Relaxed structures from a DFT study of Bi on Se's site in free-standing monolayer SnSe (puckered)

They can include metastable forms and reference structures, such as a clean host or a free molecule. Learned potentials proposed many of the starting structures, and made any amorphous part.

A slab (BiSe49Sn50, charge +1), relaxed in r2SCAN+rVV10:
100
Lattice="20.8404 0 0 0 22.4615 0 0 0 19" pbc="T T F"
Sn 16.649 0.005 7.802
Sn 4.194 0.083 7.83
Se 18.787 2.624 7.844
Sn 4.2 4.55 7.833
Sn 0.064 4.555 7.796
Sn 20.834 17.936 7.779
Sn 8.344 0.019 7.863
Sn 12.495 0.006 7.863
Sn 8.351 4.532 7.877
Sn 12.5 4.533 7.869
Sn 16.67 4.525 7.851
Sn 0.009 9.022 7.857
Sn 4.194 9.035 7.872
Sn 8.37 9.036 7.896
Sn 16.697 9.024 7.874
Sn 0.002 13.486 7.869
Sn 4.185 13.485 7.887
Sn 12.51 13.53 7.923
Sn 16.663 13.5 7.893
Sn 4.145 18.027 7.927
Sn 8.318 18.024 7.924
Sn 12.488 17.983 7.903
Sn 16.657 17.973 7.862
Se 2.079 20.654 7.858
Se 2.114 2.664 8.035
Sn 12.542 8.987 7.954
Sn 8.364 13.498 7.961
Se 18.741 20.615 7.988
Sn 20.818 0.105 8.119
Se 6.266 2.655 8.101
Se 10.43 2.658 8.12
Se 14.588 2.657 8.068
Se 10.455 7.134 8.131
Se 14.648 7.083 8.122
Se 2.102 7.157 8.084
Se 6.289 7.175 8.094
Se 18.754 7.151 8.103
Se 2.097 11.622 8.123
Se 18.751 11.624 8.126
Se 2.107 16.105 8.111
Se 14.564 16.095 8.123
Se 18.754 16.096 8.094
Se 6.24 20.632 8.128
Se 10.414 20.6 8.15
Se 14.586 20.599 8.119
Se 6.294 11.617 8.152
Se 10.442 11.615 8.178
Se 14.566 11.648 8.161
Se 10.389 16.14 8.177
Se 6.218 16.156 8.174
Se 0.013 18.381 10.446
Se 4.155 0.388 10.527
Se 8.34 0.407 10.536
Se 12.505 0.404 10.529
Se 16.692 0.459 10.498
Sn 18.693 2.274 10.461
Se 0.015 4.881 10.478
Se 4.21 4.945 10.503
Se 8.343 4.898 10.548
Se 0.004 9.373 10.53
Se 4.179 9.377 10.547
Se 16.674 9.392 10.544
Se 0.004 13.864 10.535
Se 16.649 18.308 10.531
Sn 1.983 20.313 10.461
Se 16.831 4.719 10.566
Se 12.546 4.889 10.559
Se 12.561 9.329 10.625
Se 8.371 9.369 10.577
Se 4.17 13.856 10.558
Se 8.321 13.885 10.629
Se 12.491 13.893 10.592
Se 16.685 13.882 10.561
Se 8.299 18.398 10.597
Se 12.505 18.365 10.58
Se 4.057 18.487 10.615
Sn 18.745 20.257 10.641
Sn 14.545 2.297 10.739
Sn 2.218 2.371 10.728
Sn 6.262 2.272 10.769
Sn 10.42 2.277 10.789
Sn 14.659 6.684 10.77
Sn 18.823 6.745 10.77
Sn 2.105 6.774 10.756
Sn 6.275 6.806 10.77
Sn 10.423 6.76 10.8
Sn 2.089 11.245 10.798
Sn 6.271 11.236 10.825
Sn 10.469 11.219 10.848
Sn 18.764 11.248 10.801
Sn 14.613 11.257 10.833
Sn 2.079 15.727 10.788
Sn 6.235 15.739 10.833
Sn 18.76 15.743 10.773
Sn 10.418 15.755 10.849
Sn 14.603 15.769 10.805
Sn 10.408 20.244 10.824
Sn 14.588 20.199 10.787
Sn 6.237 20.305 10.804
Bi 0.065 0.283 11.221

A slab (BiSe49Sn50, charge +1), relaxed in rev-vdW-DF2:
100
Lattice="21.3365 0 0 0 21.9672 0 0 0 19" pbc="T T F"
Sn 4.272 0.132 7.802
Sn 8.526 0.096 7.824
Sn 12.791 0.092 7.827
Sn 17.062 0.07 7.774
Se 19.22 2.52 7.78
Sn 0.038 4.509 7.792
Sn 4.272 4.51 7.817
Sn 12.794 4.489 7.833
Sn 17.067 4.48 7.84
Sn 4.282 8.895 7.848
Sn 17.087 8.897 7.839
Sn 21.332 8.891 7.835
Sn 4.268 13.265 7.839
Sn 21.329 13.27 7.843
Sn 21.328 17.625 7.761
Sn 17.056 17.666 7.837
Se 2.126 20.138 7.786
Se 6.397 2.548 7.931
Se 14.938 2.544 7.928
Se 2.137 2.555 7.899
Se 10.665 2.55 7.948
Sn 8.533 4.497 7.853
Se 14.965 6.899 7.941
Se 2.141 6.953 7.924
Se 6.414 6.957 7.928
Se 19.189 6.955 7.945
Sn 8.542 8.893 7.853
Sn 12.808 8.865 7.908
Se 2.134 11.331 7.946
Se 19.188 11.327 7.95
Sn 8.553 13.267 7.904
Sn 12.808 13.3 7.868
Sn 17.047 13.269 7.857
Se 2.156 15.697 7.933
Se 14.906 15.708 7.941
Se 19.192 15.71 7.923
Sn 4.252 17.673 7.859
Sn 8.526 17.697 7.858
Sn 12.788 17.661 7.855
Se 14.93 20.113 7.938
Se 19.199 20.11 7.869
Se 10.689 6.921 7.953
Se 6.444 11.323 7.959
Se 10.68 11.31 7.98
Se 14.904 11.339 7.973
Se 6.384 15.738 7.961
Se 10.643 15.744 7.972
Se 6.384 20.131 7.953
Se 10.656 20.117 7.962
Sn 21.332 0.125 8.101
Sn 19.131 2.274 10.448
Sn 2.084 19.881 10.444
Se 4.228 0.327 10.542
Se 12.796 0.345 10.544
Se 8.522 0.353 10.547
Se 17.1 0.373 10.518
Se 4.298 4.792 10.535
Se 21.328 4.755 10.51
Se 0.04 17.901 10.477
Sn 6.388 2.288 10.643
Sn 14.901 2.292 10.641
Sn 2.231 2.367 10.63
Se 17.183 4.625 10.584
Se 8.528 4.736 10.569
Se 12.829 4.741 10.565
Sn 14.962 6.643 10.64
Sn 2.134 6.696 10.645
Se -0.001 9.137 10.551
Se 4.269 9.143 10.56
Se 8.556 9.133 10.573
Se 12.844 9.089 10.62
Se 17.055 9.148 10.554
Se 4.276 13.516 10.554
Se 8.524 13.533 10.614
Se 12.777 13.53 10.58
Se 17.074 13.532 10.569
Se 21.326 13.524 10.554
Sn 19.193 15.473 10.644
Se 8.503 17.934 10.582
Se 12.798 17.922 10.578
Se 17.013 17.856 10.553
Se 4.198 17.963 10.593
Sn 14.92 19.831 10.65
Sn 19.203 19.881 10.574
Sn 10.656 2.293 10.662
Sn 6.408 6.714 10.655
Sn 10.656 6.675 10.669
Sn 19.25 6.692 10.664
Sn 2.135 11.084 10.668
Sn 6.409 11.073 10.683
Sn 10.699 11.063 10.702
Sn 14.943 11.082 10.697
Sn 19.196 11.078 10.674
Sn 2.119 15.465 10.66
Sn 6.388 15.472 10.67
Sn 10.67 15.465 10.69
Sn 14.952 15.502 10.67
Sn 6.395 19.898 10.667
Sn 10.649 19.871 10.677
Bi 0.039 0.266 11.239

A slab (BiSe49Sn50, net moment 1 μB), relaxed in rev-vdW-DF2:
100
Lattice="21.3365 0 0 0 21.9672 0 0 0 19" pbc="T T F"
Sn 4.268 13.261 7.746
Sn 12.805 13.279 7.747
Sn -0.001 17.651 7.741
Sn 4.261 0.094 7.781
Sn 8.53 0.088 7.762
Sn 12.804 0.088 7.764
Sn 17.079 0.082 7.774
Sn 0.009 4.462 7.79
Sn 4.254 4.476 7.784
Sn 8.529 4.482 7.77
Sn 12.805 4.48 7.765
Sn 17.082 4.47 7.795
Se 6.402 6.938 7.842
Se 14.942 6.925 7.844
Sn -0.001 8.866 7.769
Sn 4.269 8.873 7.759
Sn 8.538 8.875 7.75
Sn 12.8 8.869 7.767
Sn 17.075 8.874 7.757
Se 6.414 11.323 7.843
Se 10.67 11.32 7.827
Se 14.925 11.329 7.849
Sn 8.539 13.27 7.755
Sn 17.063 13.264 7.753
Sn 21.334 13.27 7.764
Se 6.401 15.724 7.83
Se 10.663 15.73 7.841
Se 14.926 15.718 7.833
Sn 4.259 17.673 7.785
Sn 8.531 17.668 7.751
Sn 12.804 17.659 7.753
Sn 17.074 17.675 7.782
Se 2.131 20.123 7.822
Se 19.206 20.117 7.839
Se 2.128 2.52 7.884
Se 6.393 2.541 7.875
Se 10.667 2.544 7.863
Se 14.942 2.539 7.874
Se 19.213 2.512 7.856
Se 2.136 6.935 7.871
Se 10.673 6.917 7.852
Se 19.198 6.937 7.876
Se 2.131 11.328 7.853
Se 19.201 11.327 7.856
Se 2.14 15.713 7.855
Se 19.2 15.719 7.854
Se 6.397 20.116 7.872
Se 10.666 20.123 7.865
Se 14.935 20.112 7.869
Sn 0.003 0.115 8.159
Se 4.275 0.323 10.513
Se 8.536 0.346 10.479
Se 12.796 0.345 10.479
Se 17.062 0.335 10.508
Se 8.534 4.745 10.482
Se 12.806 4.744 10.481
Se 17.07 4.744 10.513
Se 4.293 4.778 10.494
Se 21.333 4.755 10.499
Se 0 9.141 10.479
Se 4.275 9.146 10.468
Se 8.543 9.14 10.457
Se 12.805 9.133 10.473
Se 17.058 9.147 10.466
Se 4.272 13.519 10.456
Se 8.538 13.516 10.463
Se 12.789 13.515 10.454
Se 17.069 13.524 10.463
Se 21.334 13.521 10.474
Sn 6.382 15.485 10.548
Se 0.011 17.886 10.458
Se 4.297 17.87 10.505
Se 8.537 17.906 10.472
Se 12.794 17.905 10.474
Se 17.016 17.852 10.497
Sn 2.106 19.86 10.512
Sn 19.231 19.871 10.54
Sn 2.219 2.304 10.613
Sn 6.407 2.275 10.585
Sn 10.666 2.291 10.577
Sn 14.918 2.28 10.584
Sn 19.126 2.282 10.57
Sn 2.132 6.684 10.591
Sn 6.407 6.705 10.565
Sn 10.664 6.682 10.569
Sn 14.94 6.685 10.562
Sn 19.217 6.683 10.596
Sn 2.138 11.079 10.571
Sn 6.414 11.078 10.564
Sn 10.676 11.097 10.553
Sn 14.926 11.081 10.57
Sn 19.197 11.076 10.574
Sn 10.669 15.444 10.557
Sn 2.135 15.462 10.573
Sn 14.957 15.492 10.556
Sn 19.198 15.465 10.57
Sn 6.404 19.838 10.583
Sn 14.931 19.823 10.579
Sn 10.665 19.85 10.575
Bi 0.012 0.258 11.259

A slab (BiSe49Sn50, charge -1), relaxed in rev-vdW-DF2:
100
Lattice="21.3365 0 0 0 21.9672 0 0 0 19" pbc="T T F"
Sn 4.264 8.849 7.731
Sn 17.073 8.848 7.73
Sn 8.541 8.865 7.691
Sn 12.797 8.865 7.69
Se 10.669 11.323 7.736
Sn 0 13.268 7.743
Sn 4.262 13.259 7.714
Sn 8.529 13.261 7.674
Sn 12.81 13.261 7.673
Sn 17.075 13.259 7.713
Sn 8.528 17.64 7.712
Sn 12.809 17.64 7.712
Sn 4.252 0.066 7.832
Sn 8.528 0.079 7.771
Sn 12.808 0.079 7.771
Sn 17.084 0.065 7.831
Sn 4.242 4.448 7.811
Sn 17.095 4.447 7.81
Sn 8.524 4.465 7.753
Sn 12.813 4.464 7.753
Se 6.401 6.931 7.813
Se 10.669 6.918 7.812
Se 14.937 6.93 7.813
Sn 0.001 8.837 7.758
Se 2.125 11.327 7.825
Se 6.378 11.317 7.789
Se 14.96 11.316 7.788
Se 19.212 11.327 7.824
Se 6.405 15.718 7.79
Se 10.668 15.701 7.781
Se 14.932 15.718 7.787
Sn 0 17.677 7.788
Sn 4.253 17.683 7.787
Sn 17.084 17.683 7.784
Se 10.668 20.126 7.842
Se 6.391 2.531 7.896
Se 10.668 2.535 7.855
Se 14.946 2.531 7.896
Sn 0.001 4.42 7.858
Se 2.126 6.91 7.882
Se 19.212 6.909 7.882
Se 2.126 15.731 7.851
Se 19.211 15.731 7.85
Se 2.132 20.111 7.901
Se 6.409 20.1 7.871
Se 14.927 20.1 7.871
Se 19.204 20.11 7.905
Se 2.129 2.498 7.973
Se 19.209 2.497 7.972
Sn -0.001 0.113 8.26
Se 4.274 9.141 10.436
Se 17.064 9.14 10.435
Se 8.544 9.153 10.39
Se 12.794 9.152 10.39
Se 4.269 13.518 10.424
Se 8.543 13.491 10.377
Se 12.795 13.491 10.376
Se 17.068 13.517 10.423
Se 8.559 17.879 10.427
Se 12.776 17.879 10.427
Se 4.32 0.305 10.546
Se 8.547 0.34 10.483
Se 12.789 0.34 10.482
Se 17.017 0.304 10.546
Se 4.314 4.796 10.506
Se 8.546 4.754 10.455
Se 12.791 4.753 10.455
Se 17.024 4.795 10.506
Sn 6.418 6.714 10.538
Sn 10.669 6.689 10.53
Sn 14.92 6.713 10.537
Se 0.001 9.144 10.463
Sn 2.139 11.072 10.537
Sn 6.42 11.078 10.505
Sn 10.669 11.124 10.462
Sn 14.918 11.077 10.504
Sn 19.198 11.071 10.537
Se 0 13.518 10.455
Sn 10.669 15.417 10.495
Sn 6.381 15.487 10.51
Sn 14.96 15.49 10.507
Se 4.342 17.831 10.495
Se 16.99 17.827 10.493
Se -0.001 17.872 10.511
Sn 10.668 19.822 10.547
Sn 6.412 2.257 10.606
Sn 10.668 2.284 10.569
Sn 14.925 2.257 10.607
Se 0.001 4.738 10.56
Sn 2.139 6.671 10.6
Sn 19.199 6.671 10.6
Sn 2.147 15.452 10.558
Sn 19.191 15.452 10.557
Sn 2.078 19.849 10.611
Sn 6.405 19.798 10.581
Sn 14.931 19.8 10.58
Sn 19.257 19.849 10.614
Sn 2.213 2.278 10.713
Sn 19.124 2.277 10.712
Bi 0 0.244 11.327
